Relaxed surfaces of Y2Ge5 (Immm)

Miller indices refer to the conventional cell with roughly a = 4.0 Å, b = 3.9 Å, c = 37.7 Å. A slab's termination, or an adsorbate's site, needn't be the most stable one. Unless it was free, the lattice is the bulk crystal's, which may come from another functional.

A (114) slab (40 Ge and 16 Y atoms), relaxed in RPBE with the first 22 atoms held:
56
Lattice="5.7087 0 0 2.6717 19.5968 0 0 0 26.2518" pbc="T T F"
Y 5.709 3.39 11.428
Ge 4.145 17.973 11.394
Ge 6.999 17.984 11.397
Ge 2.854 4.283 11.7
Ge 2.763 14.483 11.822
Ge 1.473 0.793 12.129
Ge 4.327 0.782 12.126
Y 5.617 15.376 12.094
Y 4.236 11.656 12.453
Ge 7.09 12.468 12.7
Ge 2.854 8.911 13.109
Ge 5.709 9.025 13.143
Ge 1.473 5.467 13.552
Y 4.327 6.28 13.799
Ge 7.09 17.143 14.123
Ge 4.236 17.154 14.126
Y 2.946 2.56 14.158
Ge 5.8 3.452 14.429
Ge 5.709 13.652 14.552
Y 2.854 14.545 14.823
Ge 4.236 19.548 14.855
Ge 7.09 19.559 14.858
Ge 1.353 6.896 7.721
Ge 1.279 9.359 8.431
Y 4.136 7.91 8.489
Y 2.699 4.282 8.821
Ge 5.533 5.204 8.843
Ge 4.284 18.729 8.827
Ge 6.915 18.79 8.831
Ge 5.634 15.189 9.006
Y 2.721 16.202 9.402
Ge 1.456 1.586 9.513
Ge 4.222 1.64 9.545
Y 6.961 12.452 9.778
Ge 4.115 13.399 9.856
Ge 2.847 9.835 10.526
Ge 5.479 9.762 10.508
Ge 4.22 6.31 10.854
Y 1.352 7.111 11.01
Y 1.502 10.825 15.242
Ge 4.343 11.625 15.397
Ge 5.715 8.1 15.725
Ge 3.083 8.174 15.744
Ge 4.448 4.537 16.396
Y 1.602 5.483 16.474
Ge 4.341 16.296 16.707
Ge 7.107 16.35 16.739
Y 5.842 1.733 16.85
Ge 2.929 2.747 17.246
Ge 3.03 12.732 17.409
Y 5.864 13.653 17.43
Ge 4.32 18.743 17.421
Ge 6.95 18.803 17.424
Ge 1.575 8.577 17.821
Y 4.427 10.026 17.763
Ge 7.21 11.04 18.531

A (114) slab (40 Ge and 16 Y atoms), relaxed in RPBE with the first 29 atoms held:
56
Lattice="5.7087 0 0 2.6717 19.5968 0 0 0 26.2518" pbc="T T F"
Ge 1.353 6.896 6.471
Y 4.136 7.91 7.239
Ge 1.279 9.359 7.181
Y 2.699 4.282 7.571
Ge 5.533 5.204 7.593
Ge 4.284 18.729 7.577
Ge 6.915 18.79 7.581
Ge 5.634 15.189 7.756
Y 2.721 16.202 8.152
Ge 1.456 1.586 8.263
Ge 4.222 1.64 8.295
Y 6.961 12.452 8.528
Ge 4.115 13.399 8.606
Ge 2.847 9.835 9.276
Ge 5.479 9.762 9.258
Ge 4.22 6.31 9.604
Y 1.352 7.111 9.76
Ge 4.145 17.973 10.144
Ge 6.999 17.984 10.147
Y 5.709 3.39 10.178
Ge 2.854 4.283 10.45
Ge 2.763 14.483 10.572
Y 5.617 15.376 10.844
Ge 1.473 0.793 10.879
Ge 4.327 0.782 10.876
Y 4.236 11.656 11.203
Ge 7.09 12.468 11.45
Ge 2.854 8.911 11.859
Ge 5.709 9.025 11.893
Ge 1.458 5.439 12.295
Y 4.306 6.191 12.59
Y 2.968 2.552 12.961
Ge 4.203 17.09 12.985
Ge 5.803 3.439 13.208
Ge 6.976 17.025 13.215
Ge 5.706 13.658 13.308
Ge 4.195 19.546 13.638
Ge 7.071 19.554 13.641
Y 2.836 14.461 13.655
Y 1.504 10.792 13.996
Ge 4.35 11.594 14.15
Ge 3.083 8.143 14.477
Ge 5.713 8.06 14.451
Ge 4.449 4.516 15.189
Y 1.607 5.462 15.235
Ge 4.361 16.236 15.52
Y 5.839 1.724 15.639
Ge 7.139 16.241 15.759
Ge 2.934 2.722 16.046
Ge 3.03 12.651 16.185
Y 5.86 13.566 16.216
Ge 4.328 18.702 16.187
Ge 6.975 18.753 16.218
Y 4.424 9.962 16.506
Ge 1.568 8.513 16.556
Ge 1.497 10.959 17.301

A (114) slab with O added as an adsorbate (80 Ge, 1 O and 32 Y atoms), relaxed in RPBE with the first 58 atoms held:
113
Lattice="11.4173 0 0 2.6717 19.5968 0 0 0 26.2518" pbc="T T F"
Ge 1.353 6.896 6.471
Ge 7.062 6.896 6.471
Y 4.136 7.91 7.239
Y 9.845 7.91 7.239
Ge 1.279 9.359 7.181
Ge 6.988 9.359 7.181
Y 2.699 4.282 7.571
Y 8.407 4.282 7.571
Ge 5.533 5.204 7.593
Ge 11.242 5.204 7.593
Ge 4.284 18.729 7.577
Ge 9.993 18.729 7.577
Ge 6.915 18.79 7.581
Ge 12.623 18.79 7.581
Ge 5.634 15.189 7.756
Ge 11.342 15.189 7.756
Y 2.721 16.202 8.152
Y 8.43 16.202 8.152
Ge 1.456 1.586 8.263
Ge 4.222 1.64 8.295
Ge 7.165 1.586 8.263
Ge 9.931 1.64 8.295
Y 6.961 12.452 8.528
Y 12.669 12.452 8.528
Ge 4.115 13.399 8.606
Ge 9.824 13.399 8.606
Ge 2.847 9.835 9.276
Ge 5.479 9.762 9.258
Ge 8.556 9.835 9.276
Ge 11.188 9.762 9.258
Ge 4.22 6.31 9.604
Ge 9.928 6.31 9.604
Y 1.352 7.111 9.76
Y 7.061 7.111 9.76
Ge 4.145 17.973 10.144
Ge 6.999 17.984 10.147
Ge 9.853 17.973 10.144
Ge 12.708 17.984 10.147
Y 5.709 3.39 10.178
Y 11.417 3.39 10.178
Ge 2.854 4.283 10.45
Ge 8.563 4.283 10.45
Ge 2.763 14.483 10.572
Ge 8.472 14.483 10.572
Y 5.617 15.376 10.844
Y 11.326 15.376 10.844
Ge 1.473 0.793 10.879
Ge 4.327 0.782 10.876
Ge 7.181 0.793 10.879
Ge 10.036 0.782 10.876
Y 4.236 11.656 11.203
Y 9.944 11.656 11.203
Ge 7.09 12.468 11.45
Ge 12.799 12.468 11.45
Ge 2.854 8.911 11.859
Ge 8.563 8.911 11.859
Ge 5.709 9.025 11.893
Ge 11.417 9.025 11.893
Ge 1.465 5.449 12.318
Ge 7.165 5.451 12.279
Y 4.307 6.189 12.586
Y 10.008 6.204 12.577
Y 2.966 2.551 12.925
Ge 4.171 17.129 12.936
Y 8.66 2.541 12.96
Ge 9.899 17.096 12.955
Ge 5.796 3.431 13.212
Ge 11.519 3.421 13.19
Ge 5.718 13.662 13.306
Ge 11.429 13.664 13.307
Ge 12.645 17.049 13.282
Ge 6.905 17.05 13.314
Ge 4.449 0.004 13.606
Ge 9.842 19.541 13.564
Ge 4.127 19.579 13.594
Ge 12.849 19.593 13.612
Y 2.854 14.492 13.653
Y 8.559 14.489 13.65
Y 1.509 10.787 13.991
Y 7.219 10.794 13.992
Ge 4.354 11.603 14.149
Ge 10.067 11.604 14.15
Ge 11.431 8.032 14.474
Ge 3.098 8.113 14.482
Ge 5.689 8.075 14.457
Ge 8.832 8.159 14.484
Ge 10.079 4.538 15.056
Ge 4.494 4.498 15.155
Y 7.302 5.501 15.214
Y 1.58 5.255 15.355
Ge 4.439 16.3 15.454
Ge 10.149 16.264 15.472
Y 5.973 1.687 15.645
Y 11.608 1.877 15.745
Ge 7.162 16.218 15.827
Ge 12.889 16.241 15.805
Ge 3.112 2.487 16.013
Ge 8.67 2.791 16.074
Ge 7.009 18.735 16.134
Ge 10.134 18.711 16.115
Ge 4.366 18.76 16.127
Ge 3.04 12.663 16.181
Ge 8.75 12.662 16.18
Y 5.868 13.564 16.215
Y 11.583 13.576 16.213
Ge 12.753 18.764 16.154
Ge 1.588 8.503 16.539
Ge 7.289 8.519 16.528
Y 4.432 9.97 16.511
Y 10.151 9.975 16.513
O 1.553 3.455 16.663
Ge 1.514 10.965 17.295
Ge 7.223 10.96 17.299

A (114) slab with O added as an adsorbate (80 Ge, 1 O and 32 Y atoms), relaxed in RPBE with the first 58 atoms held:
113
Lattice="11.4173 0 0 2.6717 19.5968 0 0 0 26.2518" pbc="T T F"
Ge 1.353 6.896 6.471
Ge 7.062 6.896 6.471
Y 4.136 7.91 7.239
Y 9.845 7.91 7.239
Ge 1.279 9.359 7.181
Ge 6.988 9.359 7.181
Y 2.699 4.282 7.571
Y 8.407 4.282 7.571
Ge 5.533 5.204 7.593
Ge 11.242 5.204 7.593
Ge 4.284 18.729 7.577
Ge 9.993 18.729 7.577
Ge 6.915 18.79 7.581
Ge 12.623 18.79 7.581
Ge 5.634 15.189 7.756
Ge 11.342 15.189 7.756
Y 2.721 16.202 8.152
Y 8.43 16.202 8.152
Ge 1.456 1.586 8.263
Ge 4.222 1.64 8.295
Ge 7.165 1.586 8.263
Ge 9.931 1.64 8.295
Y 6.961 12.452 8.528
Y 12.669 12.452 8.528
Ge 4.115 13.399 8.606
Ge 9.824 13.399 8.606
Ge 2.847 9.835 9.276
Ge 5.479 9.762 9.258
Ge 8.556 9.835 9.276
Ge 11.188 9.762 9.258
Ge 4.22 6.31 9.604
Ge 9.928 6.31 9.604
Y 1.352 7.111 9.76
Y 7.061 7.111 9.76
Ge 4.145 17.973 10.144
Ge 6.999 17.984 10.147
Ge 9.853 17.973 10.144
Ge 12.708 17.984 10.147
Y 5.709 3.39 10.178
Y 11.417 3.39 10.178
Ge 2.854 4.283 10.45
Ge 8.563 4.283 10.45
Ge 2.763 14.483 10.572
Ge 8.472 14.483 10.572
Y 5.617 15.376 10.844
Y 11.326 15.376 10.844
Ge 1.473 0.793 10.879
Ge 4.327 0.782 10.876
Ge 7.181 0.793 10.879
Ge 10.036 0.782 10.876
Y 4.236 11.656 11.203
Y 9.944 11.656 11.203
Ge 7.09 12.468 11.45
Ge 12.799 12.468 11.45
Ge 2.854 8.911 11.859
Ge 8.563 8.911 11.859
Ge 5.709 9.025 11.893
Ge 11.417 9.025 11.893
Ge 1.47 5.429 12.32
Ge 7.171 5.425 12.277
Y 4.315 6.181 12.586
Y 10.012 6.213 12.577
Y 8.646 2.538 12.943
Ge 9.864 17.092 12.94
Ge 4.181 17.085 12.955
Ge 11.398 3.463 13.087
Ge 5.82 3.417 13.207
Ge 12.618 17.002 13.237
Ge 6.93 17.056 13.247
Y 2.89 2.614 13.266
Ge 5.711 13.659 13.304
Ge 11.416 13.657 13.3
Ge 4.072 19.528 13.518
Y 2.84 14.47 13.645
Y 8.544 14.484 13.648
Ge 9.848 19.54 13.567
Ge 12.757 19.526 13.586
Ge 7.125 19.593 13.597
Y 1.513 10.782 13.991
Y 7.22 10.804 13.993
Ge 10.067 11.599 14.15
Ge 4.354 11.6 14.155
Ge 11.446 8.034 14.468
Ge 3.101 8.117 14.485
Ge 5.699 8.067 14.456
Ge 8.851 8.194 14.473
Ge 10.168 4.531 15.12
Ge 4.66 4.677 15.186
Y 7.398 5.543 15.222
Y 1.665 5.3 15.285
O 1.955 2.98 15.438
Y 11.54 1.744 15.514
Ge 4.403 16.244 15.478
Ge 10.13 16.257 15.463
Y 5.954 1.711 15.646
Ge 7.148 16.25 15.785
Ge 12.875 16.223 15.773
Ge 8.656 2.785 16.034
Ge 4.363 18.701 16.066
Ge 10.12 18.706 16.107
Ge 3.04 12.657 16.182
Ge 8.747 12.663 16.175
Y 5.869 13.578 16.211
Y 11.583 13.566 16.209
Ge 12.738 18.732 16.151
Ge 7.023 18.77 16.153
Ge 7.296 8.531 16.521
Y 4.434 9.963 16.51
Y 10.156 9.979 16.517
Ge 1.589 8.494 16.552
Ge 3.433 3.226 16.798
Ge 1.521 10.951 17.297
Ge 7.226 10.965 17.306

A (114) slab (80 Ge and 32 Y atoms), relaxed in RPBE with the first 58 atoms held:
112
Lattice="11.4173 0 0 2.6717 19.5968 0 0 0 26.2518" pbc="T T F"
Ge 1.353 6.896 6.471
Ge 7.062 6.896 6.471
Y 4.136 7.91 7.239
Y 9.845 7.91 7.239
Ge 1.279 9.359 7.181
Ge 6.988 9.359 7.181
Y 2.699 4.282 7.571
Y 8.407 4.282 7.571
Ge 5.533 5.204 7.593
Ge 11.242 5.204 7.593
Ge 4.284 18.729 7.577
Ge 9.993 18.729 7.577
Ge 6.915 18.79 7.581
Ge 12.623 18.79 7.581
Ge 5.634 15.189 7.756
Ge 11.342 15.189 7.756
Y 2.721 16.202 8.152
Y 8.43 16.202 8.152
Ge 1.456 1.586 8.263
Ge 4.222 1.64 8.295
Ge 7.165 1.586 8.263
Ge 9.931 1.64 8.295
Y 6.961 12.452 8.528
Y 12.669 12.452 8.528
Ge 4.115 13.399 8.606
Ge 9.824 13.399 8.606
Ge 2.847 9.835 9.276
Ge 5.479 9.762 9.258
Ge 8.556 9.835 9.276
Ge 11.188 9.762 9.258
Ge 4.22 6.31 9.604
Ge 9.928 6.31 9.604
Y 1.352 7.111 9.76
Y 7.061 7.111 9.76
Ge 4.145 17.973 10.144
Ge 6.999 17.984 10.147
Ge 9.853 17.973 10.144
Ge 12.708 17.984 10.147
Y 5.709 3.39 10.178
Y 11.417 3.39 10.178
Ge 2.854 4.283 10.45
Ge 8.563 4.283 10.45
Ge 2.763 14.483 10.572
Ge 8.472 14.483 10.572
Y 5.617 15.376 10.844
Y 11.326 15.376 10.844
Ge 1.473 0.793 10.879
Ge 4.327 0.782 10.876
Ge 7.181 0.793 10.879
Ge 10.036 0.782 10.876
Y 4.236 11.656 11.203
Y 9.944 11.656 11.203
Ge 7.09 12.468 11.45
Ge 12.799 12.468 11.45
Ge 2.854 8.911 11.859
Ge 8.563 8.911 11.859
Ge 5.709 9.025 11.893
Ge 11.417 9.025 11.893
Ge 1.457 5.441 12.29
Ge 7.166 5.443 12.291
Y 4.3 6.193 12.592
Y 10.01 6.194 12.592
Ge 4.167 17.11 12.947
Ge 9.876 17.111 12.949
Y 2.967 2.553 12.962
Y 8.676 2.552 12.963
Ge 5.803 3.44 13.205
Ge 11.511 3.444 13.209
Ge 6.934 17.033 13.249
Ge 5.71 13.663 13.303
Ge 11.419 13.662 13.304
Ge 12.643 17.035 13.252
Y 2.841 14.48 13.648
Y 8.55 14.478 13.647
Ge 4.157 19.557 13.583
Ge 7.11 19.565 13.592
Ge 9.868 19.557 13.588
Ge 12.824 19.568 13.585
Y 1.506 10.795 13.991
Y 7.214 10.794 13.991
Ge 4.352 11.603 14.148
Ge 10.061 11.601 14.149
Ge 3.102 8.149 14.477
Ge 5.699 8.063 14.456
Ge 8.812 8.146 14.479
Ge 11.411 8.066 14.456
Ge 4.451 4.516 15.183
Ge 10.16 4.519 15.192
Y 1.607 5.474 15.23
Y 7.315 5.473 15.23
Ge 4.405 16.267 15.467
Ge 10.11 16.264 15.467
Y 5.841 1.716 15.626
Y 11.552 1.717 15.625
Ge 7.155 16.237 15.781
Ge 12.864 16.239 15.785
Ge 2.935 2.736 16.047
Ge 8.638 2.735 16.041
Ge 4.351 18.718 16.123
Ge 10.061 18.715 16.124
Ge 6.967 18.751 16.139
Ge 12.676 18.754 16.14
Ge 3.036 12.664 16.178
Ge 8.743 12.66 16.177
Y 5.867 13.576 16.209
Y 11.573 13.576 16.21
Ge 1.575 8.515 16.538
Ge 7.281 8.516 16.533
Y 4.429 9.974 16.507
Y 10.139 9.972 16.508
Ge 1.509 10.961 17.294
Ge 7.221 10.959 17.303
